Relaxed structures: P-6c2 BaTiSi3O9(0001) on I41/amd ZrSiO4(100)

2 cells of BaTiSi3O9(0001) on 2 of ZrSiO4(100), with [1-210] along [010]; the film is strained by +4.3% and −0.4% in the plane and −1.4% along its normal. The learned potential PET-MAD placed the film on the substrate, for up to three pairs of terminations. DFT then relaxed up to 6 Å on each side of the interface, with the rest of the substrate held and the rest of the film rigid, and the same atoms of each slab alone.

The interface (8 Ba, 168 O, 48 Si, 8 Ti and 24 Zr atoms), relaxed in r2SCAN+rVV10:
256
Lattice="0 6.6055 0 -11.9793 0 0 0 0 53.76" pbc="T T F"
O -7.23 3.301 7.46
O -1.24 3.301 7.46
O -6.248 6.604 7.458
O -0.259 6.604 7.458
O -8.592 1.187 8.504
O -2.603 1.187 8.504
O -10.872 2.111 8.503
O -4.883 2.111 8.503
Si -6.021 3.301 8.518
Si -0.032 3.301 8.518
O -10.873 4.492 8.502
O -4.884 4.492 8.502
O -8.594 5.413 8.501
O -2.605 5.413 8.501
Si -7.455 6.603 8.518
Si -1.465 6.603 8.518
Zr -8.914 3.301 8.679
Zr -2.924 3.301 8.679
Zr -10.554 6.603 8.678
Zr -4.564 6.603 8.678
O -6.999 3.302 9.866
O -1.009 3.302 9.866
O -6.476 6.604 9.865
O -0.487 6.604 9.865
O -9.387 3.302 10.716
O -3.398 3.302 10.716
O -10.081 6.604 10.716
O -4.091 6.604 10.716
Zr -6.009 0 11.929
Zr -0.019 0 11.929
O -7.924 1.22 11.936
O -1.935 1.22 11.936
O -11.543 2.082 11.937
O -5.554 2.082 11.937
Si -10.474 3.302 11.933
Zr -7.467 3.303 11.929
Si -4.484 3.302 11.933
Zr -1.478 3.303 11.929
O -11.543 4.522 11.937
O -5.553 4.522 11.937
O -7.923 5.385 11.937
O -1.933 5.385 11.937
Si -8.993 6.604 11.932
Si -3.003 6.604 11.932
O -10.058 0 13.151
O -4.068 0 13.151
O -9.409 3.303 13.151
O -3.419 3.303 13.151
O -6.414 0 14.018
O -0.424 0 14.018
O -7.063 3.303 14.018
O -1.073 3.303 14.018
Zr -10.482 0 15.236
Si -7.487 0 15.236
Zr -4.492 0 15.236
Si -1.497 0 15.236
O -8.56 1.218 15.236
O -2.571 1.218 15.236
O -10.906 2.085 15.236
O -4.917 2.085 15.236
Zr -8.985 3.303 15.236
Si -5.99 3.303 15.236
Zr -2.995 3.303 15.236
Si 0 3.303 15.236
O -10.906 4.521 15.236
O -4.917 4.521 15.236
O -8.56 5.387 15.236
O -2.571 5.387 15.236
O -6.414 0 16.454
O -0.424 0 16.454
O -7.063 3.303 16.454
O -1.073 3.303 16.454
O -10.058 0 17.32
O -4.068 0 17.32
O -9.409 3.303 17.32
O -3.419 3.303 17.32
Si -8.985 0 18.538
Zr -5.99 0 18.538
Si -2.995 0 18.538
Zr 0 0 18.538
O -7.911 1.218 18.538
O -1.922 1.218 18.538
O -11.555 2.085 18.538
O -5.565 2.085 18.538
Si -10.482 3.303 18.538
Zr -7.487 3.303 18.538
Si -4.492 3.303 18.538
Zr -1.497 3.303 18.538
O -11.555 4.521 18.538
O -5.565 4.521 18.538
O -7.911 5.387 18.538
O -1.922 5.387 18.538
O -10.058 0 19.756
O -4.068 0 19.756
O -9.409 3.303 19.756
O -3.419 3.303 19.756
O -6.414 0 20.623
O -0.424 0 20.623
O -7.063 3.303 20.623
O -1.073 3.303 20.623
O -8.553 1.219 21.82
O -10.917 2.089 21.848
Zr -9.014 3.293 21.831
Si -5.973 3.297 21.815
Si -0.01 3.302 21.849
O -10.898 4.499 21.831
O -8.531 5.366 21.834
Zr -10.512 6.594 21.817
Si -7.482 6.604 21.842
Zr -4.478 0.002 21.904
O -2.572 1.21 21.891
O -4.874 2.101 21.885
Zr -2.981 3.302 21.871
O -4.896 4.509 21.897
O -2.594 5.396 21.885
Si -1.48 6.597 21.871
O -6.358 0.034 23.034
O -7.078 3.238 22.998
O -1.117 3.333 23.035
O -0.386 6.546 23.036
O -10.071 0.034 23.793
O -9.393 3.332 23.985
O -4.09 0.027 24.204
O -3.392 3.302 24.43
O -7.963 5.406 24.818
O -1.748 1.22 24.934
O -7.86 1.268 24.889
O -5.707 4.542 24.939
Si -8.961 0.069 24.953
Zr -7.455 3.355 24.964
Zr -6.126 0.016 25.196
Si -2.812 0.045 25.226
Zr -11.845 0.057 25.231
O -11.443 2.174 25.199
Zr -1.345 3.301 25.21
O -1.807 5.377 25.197
Si -10.368 3.361 25.284
O -5.651 2.135 25.447
Si -4.631 3.419 25.448
O -11.423 4.565 25.366
O -9.914 0.233 26.185
O -9.156 3.403 26.468
O -3.428 0.168 26.735
O -4.435 3.89 26.971
O -6.957 6.231 27.021
O -1.794 2.89 27.065
O -0.133 0.256 27.194
O -7.873 1.745 28.039
Si -9.046 2.85 28.106
Si -2.933 6.305 28.247
Si -7.92 0.112 28.264
Si -10.945 0.601 28.269
O -10.515 2.2 28.258
O -1.892 5.078 28.331
O -9.52 6.377 28.538
Si -2.014 3.458 28.558
Si -4.713 4.162 28.562
O -4.38 5.736 28.831
O -2.514 0.857 29.238
O -3.52 3.266 29.207
O -6.06 3.667 29.232
O -8.739 3.921 29.237
O -0.941 2.955 29.619
O -7.16 6.259 29.613
O -11.726 0.323 29.668
Ti -7.258 4.547 30.523
Ti -1.143 1.238 30.58
Ba -5.114 1.256 30.577
Ba -11.12 4.558 30.638
O -7.26 2.91 31.6
O -8.671 5.216 31.637
O -5.781 5.246 31.616
O -1.257 6.211 31.627
O -2.659 1.907 31.652
O -11.769 2.063 31.684
O -10.347 0.11 32.966
O -7.75 0.743 32.968
Si -10.923 1.66 32.968
Si -7.947 2.371 32.969
O -9.579 2.642 32.967
Si -2.812 2.801 32.968
O -4.357 3.413 32.966
O -1.76 4.045 32.968
Si -4.933 4.962 32.968
Si -1.957 5.674 32.969
O -3.589 5.945 32.967
Si -8.802 6.104 32.968
O -2.677 1.921 34.303
O -11.768 2.02 34.294
O -7.186 2.886 34.294
O -8.666 5.223 34.303
O -5.778 5.323 34.294
O -1.196 6.189 34.294
Ba -5.177 1.184 35.379
Ti -1.221 1.185 35.381
Ba -11.166 4.487 35.379
Ti -7.21 4.488 35.381
O -11.777 0.35 36.47
O -2.675 0.445 36.456
O -1.194 2.789 36.465
O -8.665 3.748 36.456
O -5.787 3.653 36.47
O -7.184 6.092 36.465
Si -7.943 0.003 37.791
Si -10.925 0.711 37.792
O -7.735 1.629 37.792
O -10.342 2.256 37.79
Si -8.795 2.867 37.79
O -3.588 3.039 37.789
Si -1.953 3.306 37.791
Si -4.935 4.014 37.792
O -1.745 4.932 37.792
O -4.352 5.559 37.79
Si -2.805 6.17 37.79
O -9.578 6.342 37.789
O -11.773 0.35 39.116
O -2.675 0.444 39.126
O -1.194 2.787 39.115
O -8.665 3.747 39.126
O -5.783 3.653 39.116
O -7.183 6.09 39.115
Ba -5.178 1.188 40.207
Ti -1.222 1.185 40.202
Ba -11.168 4.49 40.207
Ti -7.211 4.488 40.202
O -2.736 1.909 41.306
O -11.843 2.06 41.296
O -7.066 2.88 41.265
O -8.667 5.119 41.264
O -5.809 5.334 41.352
O -1.194 6.269 41.388
O -9.549 2.64 42.346
O -10.325 0.095 42.415
O -7.74 0.7 42.391
Si -10.84 1.642 42.473
Si -7.942 2.313 42.477
O -1.787 4.054 42.512
Si -2.865 2.848 42.593
Si -8.78 6.063 42.559
O -4.405 3.439 42.685
Si -4.997 5.007 42.711
Si -1.99 5.663 42.653
O -3.614 5.956 42.664
O -11.486 1.979 43.929
O -7.367 2.716 43.917
O -8.665 5.312 43.945
O -2.66 2.07 44.008
O -5.802 5.378 44.05
O -1.293 6.082 44.063
Ti -1.085 1.244 44.675
Ba -5.218 1.387 44.79
Ti -7.132 4.173 45.142
Ba -10.583 4.292 45.224
O -5.851 3.351 45.986
O -0.915 1.379 46.304
O -8.481 4.176 46.282

The strained slab of P-6c2 BaTiSi3O9(0001) alone (8 Ba, 72 O, 24 Si and 8 Ti atoms), relaxed in r2SCAN+rVV10:
112
Lattice="0 6.6055 0 -11.9793 0 0 0 0 33.6" pbc="T T F"
O -11.428 0.071 7.12
O -9.409 2.033 7.066
O -8.707 6.046 7.218
O -1.675 1.664 7.438
Si -9.932 0.528 7.503
O -5.956 5.431 7.506
O -1.399 5.024 7.689
Si -0.977 0.137 7.805
O -3.611 3.64 8.009
Si -7.265 6.267 8.03
Si -1.994 3.407 8.132
O -7.159 1.338 8.225
Si -8.605 2.121 8.542
Si -4.776 4.757 8.579
O -9.686 0.913 9.121
O -4.059 5.98 9.272
O -0.667 0.27 9.392
O -8.582 3.45 9.397
O -5.708 3.78 9.54
O -1.302 3.042 9.566
O -7.371 5.911 9.599
Ba -10.973 4.787 10.385
Ba -5.267 1.179 10.486
Ti -7.136 4.408 10.637
Ti -1.167 1.403 10.757
O -2.723 1.94 11.652
O -11.692 2.058 11.655
O -7.196 2.82 11.698
O -8.711 5.162 11.723
O -5.842 5.29 11.757
O -1.221 6.336 11.766
O -10.346 0.097 13.033
O -7.749 0.73 13.034
Si -10.922 1.647 13.034
Si -7.946 2.358 13.036
O -9.578 2.629 13.034
Si -2.811 2.789 13.034
O -4.357 3.4 13.033
O -1.76 4.033 13.034
Si -4.933 4.949 13.034
Si -1.957 5.661 13.036
O -3.589 5.932 13.034
Si -8.801 6.091 13.034
O -2.676 1.908 14.369
O -11.767 2.007 14.36
O -7.185 2.873 14.361
O -8.666 5.21 14.369
O -5.778 5.31 14.36
O -1.196 6.176 14.361
Ba -5.176 1.171 15.445
Ti -1.22 1.172 15.447
Ba -11.166 4.474 15.445
Ti -7.21 4.475 15.447
O -11.776 0.338 16.536
O -2.675 0.432 16.522
O -1.194 2.776 16.532
O -5.787 3.64 16.536
O -8.664 3.735 16.522
O -7.183 6.079 16.532
Si -10.925 0.698 17.858
O -7.734 1.616 17.859
O -10.342 2.244 17.856
Si -8.794 2.855 17.857
O -3.587 3.027 17.856
Si -1.953 3.293 17.857
Si -4.935 4.001 17.858
O -1.745 4.919 17.859
O -4.352 5.546 17.856
Si -2.804 6.157 17.857
O -9.577 6.329 17.856
Si -7.942 6.596 17.857
O -11.772 0.337 19.182
O -2.675 0.431 19.192
O -1.193 2.774 19.181
O -5.783 3.64 19.182
O -8.664 3.734 19.192
O -7.183 6.077 19.181
Ba -5.178 1.175 20.274
Ti -1.221 1.172 20.268
Ba -11.167 4.477 20.274
Ti -7.211 4.475 20.268
O -7.066 2.867 21.331
O -8.666 5.106 21.33
O -2.735 1.896 21.372
O -11.843 2.047 21.362
O -5.809 5.321 21.418
O -1.194 6.256 21.454
O -9.548 2.627 22.412
O -10.324 0.083 22.482
O -7.739 0.687 22.457
Si -10.839 1.629 22.54
Si -7.942 2.3 22.543
O -1.787 4.041 22.578
Si -8.78 6.05 22.625
Si -2.864 2.835 22.659
Si -1.99 5.65 22.72
O -3.613 5.943 22.731
O -4.404 3.427 22.752
Si -4.996 4.994 22.778
O -11.486 1.966 23.995
O -7.367 2.703 23.983
O -8.664 5.299 24.011
O -2.66 2.057 24.074
O -5.801 5.365 24.117
O -1.292 6.07 24.13
Ti -1.085 1.231 24.741
Ba -5.217 1.374 24.857
Ti -7.131 4.16 25.209
Ba -10.582 4.279 25.29
O -5.851 3.338 26.052
O -8.48 4.163 26.348
O -0.915 1.366 26.371

The interface (8 Ba, 168 O, 48 Si, 8 Ti and 24 Zr atoms), relaxed in r2SCAN+rVV10:
256
Lattice="0 6.6055 0 -11.9793 0 0 0 0 53.76" pbc="T T F"
O -7.23 3.301 7.249
O -1.24 3.301 7.249
O -6.248 6.604 7.248
O -0.259 6.604 7.248
O -8.592 1.187 8.293
O -2.603 1.187 8.293
O -10.872 2.111 8.292
O -4.883 2.111 8.292
Si -6.021 3.301 8.307
Si -0.032 3.301 8.307
O -10.873 4.492 8.291
O -4.884 4.492 8.291
O -8.594 5.413 8.291
O -2.605 5.413 8.291
Si -7.455 6.603 8.307
Si -1.465 6.603 8.307
Zr -8.914 3.301 8.469
Zr -2.924 3.301 8.469
Zr -10.554 6.603 8.467
Zr -4.564 6.603 8.467
O -6.999 3.302 9.655
O -1.009 3.302 9.655
O -6.476 6.604 9.655
O -0.487 6.604 9.655
O -9.387 3.302 10.505
O -3.398 3.302 10.505
O -10.081 6.604 10.505
O -4.091 6.604 10.505
Zr -6.009 0 11.719
Zr -0.019 0 11.719
O -7.924 1.22 11.725
O -1.935 1.22 11.725
O -11.543 2.082 11.726
O -5.554 2.082 11.726
Si -10.474 3.302 11.722
Zr -7.467 3.303 11.718
Si -4.484 3.302 11.722
Zr -1.478 3.303 11.718
O -11.543 4.522 11.726
O -5.553 4.522 11.726
O -7.923 5.385 11.727
O -1.933 5.385 11.727
Si -8.993 6.604 11.722
Si -3.003 6.604 11.722
O -10.058 0 12.94
O -4.068 0 12.94
O -9.409 3.303 12.94
O -3.419 3.303 12.94
O -6.414 0 13.807
O -0.424 0 13.807
O -7.063 3.303 13.807
O -1.073 3.303 13.807
Zr -10.482 0 15.025
Si -7.487 0 15.025
Zr -4.492 0 15.025
Si -1.497 0 15.025
O -8.56 1.218 15.025
O -2.571 1.218 15.025
O -10.906 2.085 15.025
O -4.917 2.085 15.025
Zr -8.985 3.303 15.025
Si -5.99 3.303 15.025
Zr -2.995 3.303 15.025
Si 0 3.303 15.025
O -10.906 4.521 15.025
O -4.917 4.521 15.025
O -8.56 5.387 15.025
O -2.571 5.387 15.025
O -6.414 0 16.243
O -0.424 0 16.243
O -7.063 3.303 16.243
O -1.073 3.303 16.243
O -10.058 0 17.11
O -4.068 0 17.11
O -9.409 3.303 17.11
O -3.419 3.303 17.11
Si -8.985 0 18.328
Zr -5.99 0 18.328
Si -2.995 0 18.328
Zr 0 0 18.328
O -7.911 1.218 18.328
O -1.922 1.218 18.328
O -11.555 2.085 18.328
O -5.565 2.085 18.328
Si -10.482 3.303 18.328
Zr -7.487 3.303 18.328
Si -4.492 3.303 18.328
Zr -1.497 3.303 18.328
O -11.555 4.521 18.328
O -5.565 4.521 18.328
O -7.911 5.387 18.328
O -1.922 5.387 18.328
O -10.058 0 19.546
O -4.068 0 19.546
O -9.409 3.303 19.546
O -3.419 3.303 19.546
O -6.414 0 20.412
O -0.424 0 20.412
O -7.063 3.303 20.412
O -1.073 3.303 20.412
Zr -10.462 0.004 21.604
Zr -4.493 0.005 21.644
Si -1.506 0.005 21.61
O -8.549 1.219 21.626
O -2.569 1.222 21.63
O -10.92 2.084 21.619
O -4.926 2.085 21.629
Zr -9.005 3.303 21.619
Si -5.988 3.307 21.617
O -10.919 4.527 21.629
O -4.925 4.529 21.631
O -8.553 5.389 21.629
O -2.568 5.392 21.637
Si -7.474 6.605 21.646
Zr -2.991 3.307 21.652
Si -0.017 3.306 21.655
O -0.415 0.013 22.825
O -7.079 3.311 22.827
O -1.083 3.305 22.882
O -6.402 6.602 22.873
O -10.035 0.017 23.683
O -4.038 0.032 23.732
O -9.454 3.273 23.678
O -3.481 3.305 23.702
Zr -7.565 3.295 24.837
Zr -11.93 6.605 24.803
Si -4.52 3.25 24.945
O -7.897 5.406 24.92
Si -2.991 0.019 24.982
O -7.936 1.199 25
O -1.849 1.196 25.048
O -11.53 2.093 25.02
O -5.645 2.069 24.985
Si -10.425 3.307 25.02
O -11.523 4.521 24.958
O -1.88 5.419 24.991
Si -9.016 6.589 24.97
Zr -5.985 6.589 25.005
Zr -1.484 3.31 25.081
O -5.616 4.468 25.086
O -3.45 3.186 26.134
O -9.2 3.377 26.074
O -10.172 6.531 26.11
O -4.062 6.547 26.179
O -1.124 3.709 27.092
O -6.529 6.589 27.139
O -10.94 2.261 27.82
Ba -3.555 4.762 28.012
Ba -10.368 0.076 28.645
Ti -0.218 3.115 28.565
Ti -6.451 0.133 28.841
O -4.831 0.717 29.542
O -0.744 1.518 29.539
O -7.944 0.964 29.578
O -6.584 5.058 29.583
O -10.981 4.234 29.658
O -1.757 4.182 29.71
Si -4.136 0.517 31.01
Si -1.244 1.215 31.028
Si -8.1 1.726 31.014
O -9.627 2.324 31.037
O -7.016 2.926 31.038
Si -10.189 3.883 31
Si -7.212 4.539 30.995
O -8.828 4.844 31.03
O -3.562 5.582 31.018
Si -2.004 4.955 31.068
O -2.856 1.514 31.193
O -1.004 6.223 31.275
O -5.135 0.894 32.214
O -0.349 1.871 32.194
O -7.941 0.753 32.267
O -11.027 4.257 32.32
O -6.399 5.08 32.267
O -1.973 4.054 32.389
Ba -10.416 0.061 33.379
Ti -6.46 0.061 33.381
Ba -4.427 3.364 33.379
Ti -0.471 3.364 33.381
O -6.434 1.665 34.466
O -11.027 2.53 34.47
O -1.925 2.624 34.456
O -0.444 4.968 34.466
O -5.037 5.832 34.47
O -7.915 5.927 34.456
O -0.995 0.505 35.793
O -3.602 1.133 35.79
Si -2.055 1.744 35.791
O -8.828 1.916 35.79
Si -7.193 2.182 35.791
Si -10.175 2.89 35.792
O -6.985 3.808 35.793
O -9.592 4.436 35.79
Si -8.045 5.047 35.791
O -2.838 5.219 35.79
Si -1.203 5.485 35.791
Si -4.185 6.193 35.792
O -6.433 1.664 37.115
O -11.023 2.529 37.116
O -1.925 2.624 37.126
O -0.444 4.966 37.115
O -5.033 5.832 37.116
O -7.915 5.926 37.126
Ba -10.418 0.064 38.208
Ti -6.462 0.061 38.203
Ba -4.428 3.367 38.208
Ti -0.472 3.364 38.203
O -7.917 0.795 39.28
O -5.031 0.9 39.29
O -0.446 1.765 39.291
O -1.927 4.098 39.28
O -11.02 4.203 39.29
O -6.435 5.068 39.291
Si -4.183 0.536 40.613
Si -1.207 1.248 40.615
O -2.839 1.518 40.613
Si -8.052 1.678 40.614
O -9.597 2.289 40.612
O -7 2.922 40.613
Si -10.173 3.839 40.613
Si -7.197 4.55 40.615
O -8.829 4.821 40.613
Si -2.062 4.981 40.614
O -3.607 5.592 40.612
O -1.01 6.225 40.613
O -5.047 0.963 41.927
O -0.435 1.767 41.947
O -1.981 4.041 41.922
O -11.049 4.268 41.884
O -6.377 5.102 41.887
O -7.904 0.777 41.955
Ti -0.439 3.447 42.866
Ti -6.402 0.023 43.07
Ba -4.742 3.356 43.232
Ba -10.283 0.21 43.255
O -0.535 5.141 43.844
O -4.745 5.926 43.964
O -11.049 2.859 44.064
O -7.455 5.525 44.13
O -6.982 1.669 44.33
O -1.771 2.502 44.274
Si -1.97 1.267 45.179
Si -10.512 3.553 45.423
O -9.575 4.908 45.417
Si -1.036 5.172 45.368
O -2.658 5.011 45.535
Si -4.145 5.917 45.503
O -3.447 0.896 45.6
O -0.832 0.252 45.682
Si -7.89 1.937 45.673
Si -7.906 5.231 45.658
O -9.539 2.27 45.867
O -7.436 3.616 46.056
O -11.941 4.165 46.15
O -7.982 0.266 46.248
O -5.227 5.516 46.522

The strained slab of P-6c2 BaTiSi3O9(0001) alone (8 Ba, 72 O, 24 Si and 8 Ti atoms), relaxed in r2SCAN+rVV10:
112
Lattice="0 6.6055 0 -11.9793 0 0 0 0 33.6" pbc="T T F"
O -6.236 0.198 7.167
O -1.693 3.088 7.208
O -11.031 2.287 7.513
Ba -3.819 3.229 8.221
Ti -0.358 3.068 8.351
Ba -10.425 0.248 8.602
Ti -6.346 0.133 8.804
O -7.932 0.942 9.483
O -4.758 0.9 9.521
O -11.036 4.286 9.457
O -6.515 4.982 9.456
O -0.594 1.584 9.552
O -1.918 4.179 9.563
O -9.656 2.337 10.82
Si -10.232 3.907 10.791
O -8.847 4.849 10.84
Si -8.121 1.733 10.893
Si -7.224 4.546 10.853
Si -2.053 4.957 10.932
Si -4.105 0.554 10.975
Si -1.193 1.202 10.988
O -7.036 2.933 10.963
O -3.594 5.609 11.029
O -2.801 1.539 11.099
O -1.008 6.195 11.098
O -11.054 4.234 12.145
O -6.438 5.138 12.13
O -7.977 0.798 12.182
O -5.106 0.95 12.167
O -0.34 1.785 12.211
O -1.95 4.029 12.239
Ba -10.421 0.084 13.279
Ti -6.465 0.085 13.281
Ba -4.431 3.387 13.279
Ti -0.475 3.387 13.281
O -6.438 1.689 14.366
O -11.031 2.553 14.37
O -1.929 2.647 14.356
O -0.449 4.992 14.366
O -7.919 5.95 14.356
O -5.042 5.856 14.37
O -1 0.529 15.693
O -3.607 1.156 15.69
Si -2.059 1.767 15.691
O -8.832 1.939 15.69
Si -7.197 2.205 15.691
Si -10.18 2.913 15.692
O -6.99 3.831 15.693
O -9.597 4.459 15.69
Si -8.049 5.07 15.691
O -2.842 5.242 15.69
Si -1.208 5.508 15.691
Si -4.19 6.216 15.692
O -6.438 1.687 17.015
O -11.027 2.552 17.016
O -1.93 2.647 17.026
O -0.448 4.989 17.015
O -7.919 5.95 17.026
O -5.038 5.855 17.016
Ba -10.422 0.087 18.108
Ti -6.466 0.085 18.103
Ba -4.433 3.39 18.108
Ti -0.476 3.388 18.103
O -7.922 0.818 19.18
O -5.035 0.924 19.19
O -0.45 1.788 19.191
O -1.932 4.121 19.18
O -11.025 4.226 19.19
O -6.44 5.091 19.191
Si -4.188 0.559 20.513
Si -1.212 1.271 20.515
O -2.844 1.542 20.513
Si -8.056 1.701 20.514
O -9.601 2.312 20.512
O -7.004 2.945 20.513
Si -10.177 3.862 20.513
Si -7.201 4.574 20.515
O -8.833 4.844 20.513
Si -2.066 5.004 20.514
O -3.612 5.615 20.512
O -1.015 6.248 20.513
O -5.052 0.987 21.827
O -0.44 1.79 21.847
O -1.986 4.064 21.822
O -11.053 4.291 21.784
O -6.382 5.125 21.787
O -7.909 0.8 21.855
Ti -0.443 3.47 22.766
Ti -6.406 0.046 22.97
Ba -4.746 3.379 23.132
Ba -10.288 0.233 23.155
O -0.539 5.164 23.744
O -4.75 5.949 23.864
O -11.053 2.882 23.964
O -7.46 5.548 24.03
O -6.987 1.693 24.23
O -1.776 2.526 24.174
Si -1.974 1.29 25.079
Si -10.516 3.576 25.323
O -9.58 4.931 25.317
Si -1.041 5.196 25.268
O -2.662 5.035 25.435
Si -4.15 5.94 25.403
O -3.452 0.919 25.5
O -0.837 0.275 25.582
Si -7.894 1.96 25.573
Si -7.91 5.254 25.558
O -9.543 2.293 25.767
O -7.441 3.639 25.956
O -11.945 4.188 26.05
O -7.986 0.289 26.148
O -5.232 5.539 26.422
